Relaxed structures from a DFT study of H at the coincidence interface of Rh(111) with TiN(001)

They can include metastable forms and reference structures, such as a clean host or a free molecule. Learned potentials proposed many of the starting structures, and made any amorphous part.

A periodic cell (HN44Rh96Ti44), relaxed in r2SCAN with the first 38 atoms held:
185
Lattice="-2.6874 9.3093 0 -10.7495 0 0 0.4083 1.3822 21.9983" pbc="T T T"
N -6.881 10.196 18.382
Ti -6.222 1.343 18.542
N -8.317 1.757 18.542
N -1.761 2.547 18.546
Ti -3.831 2.932 18.534
N -5.904 3.469 18.491
Ti -7.936 3.831 18.547
N -10.029 4.297 18.529
N -3.457 5.067 18.523
Ti -5.543 5.539 18.524
N -7.606 6.022 18.494
N -11.761 6.814 18.474
N -5.158 7.612 18.507
Ti -7.256 8.15 18.543
N -9.307 8.539 18.509
Ti -4.852 9.744 18.547
Ti -10.439 2.173 18.62
Ti -1.404 4.754 18.635
Ti -9.648 6.369 18.592
Ti -3.11 7.27 18.577
Ti -11.348 8.917 18.623
N -2.752 9.334 18.558
Rh -2.211 2.111 20.636
Rh -3.568 4.478 20.612
Rh -7.611 6.613 20.608
Rh -4.902 6.829 20.635
Rh -8.946 8.991 20.632
Rh -7.676 2.021 20.659
Rh -6.253 4.283 20.658
Rh -3.489 9.085 20.696
Rh -4.891 2.052 20.825
Rh -9.053 4.38 20.77
Rh -6.227 9.084 20.819
Rh -2.175 6.724 20.885
Rh -10.283 2.064 21.022
Rh -0.878 4.394 21.004
Rh -10.323 6.718 20.964
Rh -11.631 9.037 21.001
Rh -6.691 4.528 0.897
Rh -8.05 6.851 0.935
Rh -8.051 2.212 0.955
Rh -5.347 2.224 0.958
Rh -2.687 2.228 1.022
Rh -9.369 4.55 1.043
Rh -4.018 4.579 0.957
Rh -5.342 6.898 0.972
Rh -9.405 9.181 0.952
Rh -6.691 9.214 0.986
Rh -1.305 4.542 1.149
Rh -10.701 6.891 1.119
Rh -2.659 6.867 1.1
Rh -12.042 9.215 1.143
Rh -4.018 9.197 1.052
Rh -10.701 2.222 1.155
Rh -5.367 3.766 3.13
Rh -6.706 6.085 3.14
Rh -6.697 1.441 3.171
Rh -4.033 1.439 3.167
Rh -1.335 1.437 3.23
Rh -8.023 3.768 3.184
Rh -2.693 3.767 3.213
Rh -9.358 6.099 3.239
Rh -4.037 6.094 3.191
Rh -8.048 8.416 3.171
Rh -5.376 8.42 3.18
Rh -2.662 8.42 3.244
Rh -9.35 1.448 3.278
Rh -10.698 3.773 3.274
Rh -12.054 6.098 3.265
Rh -10.699 8.43 3.272
Rh -10.719 0.665 5.404
Rh -5.385 0.658 5.391
Rh -2.686 0.652 5.36
Rh -6.718 2.982 5.41
Rh -4.042 2.985 5.358
Rh -1.32 2.988 5.379
Rh -8.049 5.314 5.433
Rh -5.386 5.311 5.354
Rh -2.667 5.312 5.366
Rh -6.731 7.638 5.362
Rh -4.016 7.633 5.361
Rh -12.053 7.656 5.441
Rh -8.026 0.664 5.484
Rh -9.367 2.997 5.464
Rh -10.706 5.332 5.454
Rh -9.38 7.647 5.488
Rh -2.681 2.205 7.502
Rh -4.028 4.546 7.492
Rh -1.325 4.537 7.528
Rh -5.38 6.876 7.494
Rh -2.676 6.85 7.526
Rh -6.729 9.187 7.519
Rh -4.021 9.178 7.514
Rh -10.743 2.212 7.564
Rh -5.381 2.202 7.561
Rh -6.718 4.528 7.588
Rh -12.082 9.196 7.619
Rh -8.02 2.219 7.728
Rh -9.37 4.555 7.711
Rh -10.73 6.886 7.702
Rh -8.054 6.856 7.675
Rh -9.378 9.184 7.775
Rh -4.003 1.419 9.669
Rh -5.329 3.754 9.714
Rh -2.67 3.758 9.687
Rh -4.049 6.076 9.687
Rh -5.371 8.404 9.675
Rh -9.47 1.418 9.786
Rh -1.341 1.419 9.755
Rh -10.82 3.731 9.757
Rh -6.661 6.056 9.771
Rh -1.421 6.052 9.765
Rh -2.734 8.392 9.762
Rh -10.838 8.447 10.031
Rh -7.975 8.366 10.001
Rh -6.666 1.408 10.081
Rh -8.079 3.747 10.082
Rh -9.463 6.1 10.087
H -3.892 2.894 11.248
Ti -1.651 2.638 12.005
Ti -3.41 5.155 11.953
Ti -5.103 7.578 12.003
Ti -8.381 1.746 12.117
Ti -5.954 3.467 12.107
Ti -10.056 4.281 12.105
Ti -7.603 5.995 12.123
Ti -11.783 6.845 12.095
Ti -2.735 9.429 12.077
Ti -6.803 10.065 12.077
N -6.269 1.335 12.188
N -7.973 3.862 12.208
N -9.675 6.38 12.203
N -7.24 8.078 12.174
Ti -9.34 8.529 12.164
N -11.378 8.92 12.181
N -10.417 2.186 12.329
N -3.795 3.014 12.331
N -1.371 4.711 12.335
N -5.509 5.53 12.299
N -3.073 7.229 12.311
N -4.78 9.772 12.284
N -6.866 10.193 14.242
Ti -6.261 1.333 14.279
N -8.34 1.74 14.279
Ti -10.423 2.172 14.345
N -1.734 2.584 14.314
Ti -3.801 2.998 14.316
N -5.898 3.434 14.269
Ti -7.98 3.859 14.328
N -10.05 4.286 14.294
Ti -1.383 4.716 14.311
N -3.445 5.121 14.318
Ti -5.51 5.542 14.298
N -7.606 5.973 14.27
Ti -9.69 6.382 14.311
N -11.757 6.821 14.281
Ti -3.085 7.244 14.308
N -5.156 7.658 14.275
Ti -7.234 8.083 14.305
N -9.318 8.511 14.263
Ti -11.4 8.926 14.323
N -2.713 9.355 14.29
Ti -4.776 9.773 14.291
N -6.266 1.326 16.411
Ti -8.345 1.734 16.414
Ti -1.736 2.581 16.445
N -3.816 3.004 16.432
Ti -5.9 3.45 16.385
N -7.974 3.862 16.438
Ti -10.048 4.278 16.441
Ti -3.44 5.109 16.448
N -5.525 5.546 16.438
Ti -7.611 6.006 16.392
N -9.681 6.403 16.438
Ti -11.757 6.819 16.436
Ti -5.157 7.637 16.407
N -7.237 8.09 16.422
Ti -9.319 8.529 16.379
Ti -2.719 9.355 16.435
N -4.792 9.767 16.44
Ti -6.865 10.185 16.358
N -10.414 2.16 16.486
N -1.373 4.691 16.481
N -3.084 7.23 16.462
N -11.394 8.939 16.454

A periodic cell (HN44Rh96Ti44), relaxed in r2SCAN with the first 38 atoms held:
185
Lattice="-2.6874 9.3093 0 -10.7495 0 0 0.4083 1.3822 21.9983" pbc="T T T"
N -6.881 10.196 18.382
Ti -6.222 1.343 18.542
N -8.317 1.757 18.542
N -1.761 2.547 18.546
Ti -3.831 2.932 18.534
N -5.904 3.469 18.491
Ti -7.936 3.831 18.547
N -10.029 4.297 18.529
N -3.457 5.067 18.523
Ti -5.543 5.539 18.524
N -7.606 6.022 18.494
N -11.761 6.814 18.474
N -5.158 7.612 18.507
Ti -7.256 8.15 18.543
N -9.307 8.539 18.509
Ti -4.852 9.744 18.547
Ti -10.439 2.173 18.62
Ti -1.404 4.754 18.635
Ti -9.648 6.369 18.592
Ti -3.11 7.27 18.577
Ti -11.348 8.917 18.623
N -2.752 9.334 18.558
Rh -2.211 2.111 20.636
Rh -3.568 4.478 20.612
Rh -7.611 6.613 20.608
Rh -4.902 6.829 20.635
Rh -8.946 8.991 20.632
Rh -7.676 2.021 20.659
Rh -6.253 4.283 20.658
Rh -3.489 9.085 20.696
Rh -4.891 2.052 20.825
Rh -9.053 4.38 20.77
Rh -6.227 9.084 20.819
Rh -2.175 6.724 20.885
Rh -10.283 2.064 21.022
Rh -0.878 4.394 21.004
Rh -10.323 6.718 20.964
Rh -11.631 9.037 21.001
Rh -6.684 4.537 0.896
Rh -8.042 6.86 0.938
Rh -8.043 2.221 0.955
Rh -5.339 2.232 0.952
Rh -2.682 2.234 1.02
Rh -9.361 4.557 1.04
Rh -4.012 4.586 0.955
Rh -5.336 6.905 0.97
Rh -9.398 9.188 0.951
Rh -6.684 9.221 0.984
Rh -1.298 4.548 1.147
Rh -10.693 6.897 1.114
Rh -2.653 6.874 1.099
Rh -12.034 9.222 1.137
Rh -4.013 9.203 1.052
Rh -10.694 2.229 1.15
Rh -5.357 3.777 3.127
Rh -6.696 6.096 3.141
Rh -4.025 1.449 3.163
Rh -1.326 1.448 3.226
Rh -6.685 1.453 3.166
Rh -8.011 3.781 3.183
Rh -2.684 3.776 3.208
Rh -9.347 6.109 3.236
Rh -4.028 6.105 3.188
Rh -8.038 8.427 3.173
Rh -5.368 8.431 3.18
Rh -2.652 8.43 3.239
Rh -9.338 1.461 3.267
Rh -10.688 3.784 3.269
Rh -12.043 6.108 3.261
Rh -10.687 8.44 3.263
Rh -4.03 2.996 5.35
Rh -10.705 0.682 5.391
Rh -5.37 0.673 5.39
Rh -2.677 0.667 5.355
Rh -6.701 2.999 5.411
Rh -1.307 3.004 5.373
Rh -8.035 5.329 5.438
Rh -5.375 5.328 5.352
Rh -2.655 5.324 5.359
Rh -4.004 7.649 5.354
Rh -12.038 7.669 5.429
Rh -6.72 7.658 5.369
Rh -8.004 0.683 5.46
Rh -9.351 3.013 5.452
Rh -10.695 5.345 5.453
Rh -9.367 7.66 5.484
Rh -10.722 2.234 7.547
Rh -2.663 2.226 7.493
Rh -4.01 4.557 7.478
Rh -1.317 4.551 7.531
Rh -5.364 6.894 7.489
Rh -2.656 6.867 7.515
Rh -6.711 9.215 7.537
Rh -4.004 9.201 7.496
Rh -5.36 2.219 7.565
Rh -6.699 4.541 7.596
Rh -12.048 9.227 7.577
Rh -8 2.237 7.718
Rh -9.355 4.571 7.707
Rh -10.715 6.903 7.696
Rh -8.039 6.873 7.676
Rh -9.361 9.201 7.766
Rh -3.969 1.462 9.7
Rh -1.313 1.451 9.723
Rh -10.799 3.749 9.749
Rh -5.303 3.769 9.725
Rh -2.663 3.768 9.703
Rh -4.03 6.043 9.657
Rh -5.378 8.447 9.662
Rh -2.65 8.457 9.692
Rh -9.439 1.444 9.771
Rh -12.136 6.066 9.77
Rh -6.655 6.075 9.769
Rh -7.959 8.386 10.004
Rh -10.803 8.461 10.017
Rh -6.647 1.427 10.076
Rh -8.055 3.765 10.09
Rh -9.438 6.116 10.09
H -4.054 7.652 10.434
Ti -1.737 2.624 11.992
Ti -3.436 5.083 11.961
Ti -4.132 0.837 12.069
Ti -8.376 1.748 12.111
Ti -5.873 3.429 12.107
Ti -10.081 4.269 12.097
Ti -7.604 5.965 12.117
Ti -11.82 6.85 12.099
Ti -2.752 9.433 12.061
N -6.274 1.328 12.188
N -7.976 3.853 12.207
N -9.682 6.37 12.202
Ti -5.143 7.574 12.19
N -7.251 8.08 12.174
Ti -9.332 8.52 12.166
N -11.39 8.916 12.179
N -10.429 2.177 12.323
N -3.807 3.003 12.313
N -1.388 4.699 12.339
N -5.513 5.523 12.301
N -4.788 9.778 12.298
N -3.079 7.21 12.367
N -6.872 10.194 14.248
Ti -6.271 1.33 14.29
N -8.345 1.736 14.275
Ti -10.425 2.169 14.332
N -1.741 2.581 14.318
Ti -3.799 2.998 14.288
N -5.897 3.423 14.271
Ti -7.985 3.852 14.312
N -10.056 4.279 14.29
Ti -1.383 4.709 14.312
N -3.45 5.11 14.33
Ti -5.521 5.52 14.314
N -7.612 5.966 14.269
Ti -9.694 6.374 14.302
N -11.758 6.814 14.288
Ti -3.079 7.231 14.321
N -5.166 7.655 14.286
Ti -7.252 8.085 14.296
N -9.325 8.509 14.263
Ti -11.407 8.928 14.318
N -2.718 9.354 14.296
Ti -4.777 9.781 14.298
N -6.269 1.324 16.414
Ti -8.347 1.733 16.414
N -3.818 3.002 16.439
Ti -5.901 3.448 16.389
N -7.976 3.859 16.434
Ti -10.05 4.275 16.442
N -5.528 5.54 16.442
Ti -7.616 6 16.395
N -9.684 6.399 16.436
Ti -11.758 6.819 16.439
Ti -5.162 7.635 16.392
N -7.243 8.089 16.421
Ti -9.321 8.524 16.379
Ti -2.719 9.356 16.441
N -4.795 9.768 16.445
Ti -6.87 10.188 16.365
N -10.416 2.158 16.484
Ti -1.738 2.579 16.451
N -1.374 4.688 16.483
Ti -3.441 5.1 16.455
N -3.084 7.228 16.474
N -11.396 8.938 16.454

A periodic cell (HN44Rh96Ti44), relaxed in r2SCAN with the first 38 atoms held:
185
Lattice="-2.6874 9.3093 0 -10.7495 0 0 0.4083 1.3822 21.9983" pbc="T T T"
N -6.881 10.196 18.382
Ti -6.222 1.343 18.542
N -8.317 1.757 18.542
N -1.761 2.547 18.546
Ti -3.831 2.932 18.534
N -5.904 3.469 18.491
Ti -7.936 3.831 18.547
N -10.029 4.297 18.529
N -3.457 5.067 18.523
Ti -5.543 5.539 18.524
N -7.606 6.022 18.494
N -11.761 6.814 18.474
N -5.158 7.612 18.507
Ti -7.256 8.15 18.543
N -9.307 8.539 18.509
Ti -4.852 9.744 18.547
Ti -10.439 2.173 18.62
Ti -1.404 4.754 18.635
Ti -9.648 6.369 18.592
Ti -3.11 7.27 18.577
Ti -11.348 8.917 18.623
N -2.752 9.334 18.558
Rh -2.211 2.111 20.636
Rh -3.568 4.478 20.612
Rh -7.611 6.613 20.608
Rh -4.902 6.829 20.635
Rh -8.946 8.991 20.632
Rh -7.676 2.021 20.659
Rh -6.253 4.283 20.658
Rh -3.489 9.085 20.696
Rh -4.891 2.052 20.825
Rh -9.053 4.38 20.77
Rh -6.227 9.084 20.819
Rh -2.175 6.724 20.885
Rh -10.283 2.064 21.022
Rh -0.878 4.394 21.004
Rh -10.323 6.718 20.964
Rh -11.631 9.037 21.001
Rh -6.684 4.528 0.895
Rh -8.043 6.852 0.935
Rh -8.044 2.212 0.954
Rh -5.34 2.224 0.956
Rh -2.68 2.228 1.022
Rh -9.362 4.55 1.04
Rh -4.012 4.578 0.956
Rh -5.335 6.899 0.97
Rh -9.399 9.181 0.952
Rh -6.684 9.215 0.984
Rh -1.298 4.542 1.147
Rh -10.695 6.893 1.116
Rh -2.652 6.867 1.099
Rh -12.035 9.216 1.141
Rh -4.011 9.197 1.053
Rh -10.694 2.222 1.153
Rh -5.357 3.767 3.128
Rh -6.696 6.085 3.138
Rh -6.686 1.442 3.17
Rh -4.024 1.439 3.166
Rh -1.324 1.437 3.228
Rh -8.012 3.77 3.181
Rh -2.683 3.768 3.211
Rh -9.348 6.1 3.234
Rh -4.028 6.095 3.188
Rh -8.038 8.416 3.17
Rh -5.367 8.42 3.18
Rh -2.652 8.42 3.242
Rh -9.339 1.449 3.275
Rh -10.686 3.775 3.27
Rh -12.042 6.099 3.262
Rh -10.688 8.43 3.269
Rh -10.705 0.665 5.4
Rh -5.371 0.657 5.389
Rh -2.672 0.652 5.356
Rh -6.704 2.983 5.407
Rh -4.027 2.987 5.355
Rh -1.301 2.991 5.372
Rh -8.039 5.317 5.43
Rh -5.374 5.314 5.351
Rh -2.653 5.314 5.362
Rh -6.718 7.637 5.361
Rh -4.004 7.635 5.359
Rh -12.04 7.656 5.436
Rh -8.014 0.665 5.48
Rh -9.351 2.998 5.46
Rh -10.695 5.333 5.456
Rh -9.37 7.648 5.49
Rh -5.357 2.204 7.548
Rh -2.658 2.213 7.487
Rh -4.011 4.548 7.488
Rh -1.318 4.533 7.532
Rh -5.364 6.874 7.493
Rh -2.66 6.851 7.521
Rh -6.716 9.182 7.514
Rh -4.004 9.178 7.509
Rh -10.722 2.213 7.555
Rh -6.707 4.53 7.58
Rh -12.067 9.196 7.615
Rh -8.002 2.221 7.724
Rh -9.357 4.554 7.712
Rh -10.717 6.885 7.701
Rh -8.043 6.859 7.678
Rh -9.364 9.184 7.774
Rh -3.919 1.382 9.649
Rh -1.31 1.421 9.733
Rh -2.657 3.747 9.703
Rh -5.32 3.811 9.7
Rh -4.023 6.077 9.687
Rh -5.345 8.394 9.673
Rh -9.449 1.421 9.784
Rh -10.804 3.728 9.753
Rh -1.401 6.048 9.76
Rh -6.652 6.062 9.771
Rh -2.71 8.389 9.761
Rh -10.826 8.437 10.03
Rh -7.949 8.359 10.021
Rh -6.694 1.384 10.064
Rh -8.069 3.755 10.093
Rh -9.45 6.101 10.097
H -5.071 2.319 10.473
Ti -1.741 2.634 12
Ti -3.437 5.076 11.963
Ti -5.113 7.573 12.009
Ti -4.127 0.838 12.126
Ti -8.377 1.756 12.122
Ti -10.081 4.269 12.102
Ti -7.605 5.974 12.116
Ti -11.81 6.848 12.091
Ti -2.752 9.45 12.073
N -6.287 1.327 12.217
Ti -5.889 3.439 12.182
N -7.975 3.859 12.212
N -9.68 6.373 12.202
N -7.25 8.087 12.171
Ti -9.336 8.543 12.166
N -11.388 8.919 12.181
N -10.431 2.187 12.326
N -3.801 3.006 12.342
N -1.386 4.705 12.337
N -5.513 5.521 12.299
N -3.086 7.227 12.303
N -4.795 9.781 12.285
Ti -6.277 1.322 14.305
N -8.347 1.741 14.282
Ti -10.43 2.173 14.336
N -1.74 2.584 14.322
Ti -3.791 3.006 14.303
N -5.898 3.433 14.281
Ti -7.991 3.863 14.319
N -10.058 4.284 14.293
Ti -1.382 4.723 14.31
N -3.449 5.12 14.322
Ti -5.519 5.551 14.304
N -7.61 5.971 14.267
Ti -9.693 6.383 14.3
N -11.764 6.821 14.278
Ti -3.093 7.242 14.295
N -5.162 7.659 14.271
Ti -7.237 8.079 14.291
N -9.324 8.51 14.264
Ti -11.412 8.922 14.317
N -2.719 9.356 14.288
Ti -4.778 9.764 14.296
N -6.87 10.196 14.251
N -6.27 1.325 16.422
Ti -8.348 1.734 16.415
Ti -1.739 2.583 16.45
N -3.816 3.005 16.445
Ti -5.901 3.451 16.383
N -7.977 3.862 16.437
Ti -10.051 4.278 16.442
N -5.528 5.547 16.44
Ti -7.615 6.006 16.395
N -9.684 6.402 16.435
Ti -11.761 6.82 16.436
Ti -5.158 7.635 16.407
N -7.24 8.089 16.418
Ti -9.323 8.527 16.381
Ti -2.722 9.355 16.435
N -4.794 9.766 16.442
Ti -6.868 10.185 16.359
N -10.417 2.16 16.485
N -1.375 4.692 16.482
Ti -3.442 5.108 16.451
N -3.086 7.231 16.46
N -11.398 8.939 16.453

A periodic cell (HN44Rh96Ti44), relaxed in r2SCAN with the first 38 atoms held:
185
Lattice="-2.6874 9.3093 0 -10.7495 0 0 0.4083 1.3822 21.9983" pbc="T T T"
N -6.881 10.196 18.382
Ti -6.222 1.343 18.542
N -8.317 1.757 18.542
N -1.761 2.547 18.546
Ti -3.831 2.932 18.534
N -5.904 3.469 18.491
Ti -7.936 3.831 18.547
N -10.029 4.297 18.529
N -3.457 5.067 18.523
Ti -5.543 5.539 18.524
N -7.606 6.022 18.494
N -11.761 6.814 18.474
N -5.158 7.612 18.507
Ti -7.256 8.15 18.543
N -9.307 8.539 18.509
Ti -4.852 9.744 18.547
Ti -10.439 2.173 18.62
Ti -1.404 4.754 18.635
Ti -9.648 6.369 18.592
Ti -3.11 7.27 18.577
Ti -11.348 8.917 18.623
N -2.752 9.334 18.558
Rh -2.211 2.111 20.636
Rh -3.568 4.478 20.612
Rh -7.611 6.613 20.608
Rh -4.902 6.829 20.635
Rh -8.946 8.991 20.632
Rh -7.676 2.021 20.659
Rh -6.253 4.283 20.658
Rh -3.489 9.085 20.696
Rh -4.891 2.052 20.825
Rh -9.053 4.38 20.77
Rh -6.227 9.084 20.819
Rh -2.175 6.724 20.885
Rh -10.283 2.064 21.022
Rh -0.878 4.394 21.004
Rh -10.323 6.718 20.964
Rh -11.631 9.037 21.001
Rh -6.689 4.533 0.896
Rh -8.047 6.857 0.936
Rh -8.049 2.217 0.953
Rh -5.344 2.229 0.957
Rh -2.685 2.233 1.021
Rh -9.366 4.555 1.041
Rh -4.017 4.583 0.956
Rh -5.34 6.903 0.972
Rh -9.404 9.186 0.951
Rh -6.688 9.22 0.984
Rh -1.303 4.547 1.148
Rh -10.7 6.897 1.115
Rh -2.658 6.872 1.098
Rh -12.04 9.222 1.139
Rh -4.016 9.203 1.051
Rh -10.699 2.227 1.153
Rh -5.363 3.775 3.129
Rh -6.702 6.093 3.139
Rh -6.693 1.449 3.169
Rh -4.03 1.447 3.165
Rh -1.332 1.445 3.229
Rh -8.019 3.777 3.183
Rh -2.69 3.775 3.211
Rh -9.356 6.107 3.232
Rh -4.035 6.103 3.188
Rh -8.045 8.425 3.168
Rh -5.374 8.429 3.18
Rh -2.658 8.429 3.239
Rh -9.346 1.457 3.274
Rh -10.695 3.782 3.273
Rh -12.051 6.107 3.26
Rh -10.696 8.439 3.266
Rh -10.714 0.677 5.401
Rh -5.38 0.667 5.386
Rh -2.683 0.664 5.358
Rh -6.712 2.993 5.405
Rh -4.036 2.996 5.356
Rh -1.315 3 5.377
Rh -8.046 5.325 5.429
Rh -5.379 5.326 5.351
Rh -2.66 5.324 5.361
Rh -4.009 7.649 5.354
Rh -12.049 7.668 5.436
Rh -6.728 7.656 5.365
Rh -8.024 0.677 5.481
Rh -9.362 3.009 5.46
Rh -10.705 5.342 5.455
Rh -9.383 7.662 5.473
Rh -2.673 2.22 7.495
Rh -1.328 4.546 7.533
Rh -4.02 4.564 7.486
Rh -5.369 6.895 7.489
Rh -2.671 6.864 7.52
Rh -6.724 9.211 7.531
Rh -4.015 9.193 7.509
Rh -10.736 2.227 7.559
Rh -5.375 2.209 7.551
Rh -6.704 4.543 7.571
Rh -8.063 6.88 7.633
Rh -12.078 9.209 7.618
Rh -8.015 2.233 7.724
Rh -9.364 4.57 7.714
Rh -10.726 6.9 7.701
Rh -9.378 9.2 7.774
Rh -3.982 1.447 9.69
Rh -1.332 1.433 9.736
Rh -10.824 3.747 9.75
Rh -5.268 3.733 9.695
Rh -2.673 3.764 9.706
Rh -6.685 6.149 9.716
Rh -4.037 6.093 9.686
Rh -5.358 8.421 9.681
Rh -9.47 1.426 9.787
Rh -1.415 6.064 9.758
Rh -2.729 8.403 9.757
Rh -7.977 8.396 9.996
Rh -10.838 8.462 10.042
Rh -6.661 1.417 10.078
Rh -8.132 3.739 10.09
Rh -9.467 6.122 10.098
H -6.545 4.588 10.437
Ti -1.737 2.634 12.01
Ti -3.439 5.085 11.957
Ti -5.112 7.567 12.013
Ti -4.127 0.828 12.067
Ti -8.372 1.756 12.12
Ti -10.072 4.265 12.108
Ti -7.594 5.966 12.142
Ti -11.806 6.841 12.09
Ti -2.746 9.443 12.068
N -6.268 1.325 12.193
Ti -5.859 3.4 12.181
N -7.979 3.847 12.232
N -9.673 6.37 12.205
N -7.243 8.071 12.174
Ti -9.329 8.525 12.166
N -11.381 8.914 12.178
N -10.425 2.183 12.323
N -3.807 2.996 12.31
N -1.384 4.703 12.339
N -5.496 5.518 12.344
N -3.08 7.223 12.307
N -4.785 9.773 12.286
N -6.867 10.192 14.247
Ti -6.267 1.312 14.298
N -8.342 1.734 14.28
Ti -10.428 2.166 14.335
N -1.738 2.581 14.314
Ti -3.79 2.994 14.298
N -5.889 3.42 14.28
Ti -7.985 3.853 14.324
N -10.055 4.28 14.295
Ti -1.382 4.718 14.31
N -3.443 5.114 14.328
Ti -5.508 5.543 14.311
N -7.606 5.967 14.272
Ti -9.691 6.381 14.304
N -11.761 6.817 14.279
Ti -3.088 7.242 14.298
N -5.157 7.656 14.275
Ti -7.232 8.08 14.291
N -9.319 8.505 14.262
Ti -11.406 8.921 14.315
N -2.716 9.353 14.287
Ti -4.778 9.762 14.289
N -6.267 1.322 16.418
Ti -8.347 1.732 16.415
Ti -1.739 2.579 16.447
N -3.814 3.001 16.44
Ti -5.898 3.444 16.383
N -7.975 3.859 16.439
Ti -10.05 4.275 16.442
N -5.525 5.544 16.447
Ti -7.612 6.003 16.393
N -9.682 6.4 16.436
Ti -11.759 6.818 16.437
Ti -5.157 7.637 16.41
N -7.238 8.088 16.419
Ti -9.32 8.526 16.38
Ti -2.72 9.353 16.436
N -4.793 9.765 16.441
Ti -6.865 10.182 16.363
N -10.415 2.158 16.484
N -1.373 4.69 16.482
Ti -3.439 5.106 16.452
N -3.084 7.229 16.461
N -11.396 8.937 16.452
